Relaxed surfaces of IrSiSe3 (P-31m)

Miller indices refer to the conventional cell with roughly a = 6.2 Å, c = 6.3 Å. A slab's termination, or an adsorbate's site, needn't be the most stable one. Unless it was free, the lattice is the bulk crystal's, which may come from another functional.

A (0001) slab (4 Ir, 12 Se and 4 Si atoms), relaxed in r2SCAN+rVV10:
20
Lattice="6.2372 0 0 -3.1186 5.4015 0 0 0 23.9609" pbc="T T F"
Se 3.952 0 7.154
Se 1.142 1.979 7.154
Se -1.976 3.423 7.154
Si 0 0 7.59
Ir 3.119 1.801 8.708
Ir 0 3.601 8.708
Si 0 0 9.818
Se 2.281 0 10.257
Se -1.14 1.975 10.257
Se 1.978 3.426 10.257
Se 3.956 0 13.704
Se 1.14 1.975 13.704
Se -1.978 3.426 13.704
Si 0 0 14.143
Ir 3.119 1.801 15.253
Ir 0 3.601 15.253
Si 0 0 16.371
Se 2.285 0 16.807
Se -1.142 1.979 16.807
Se 1.976 3.423 16.807
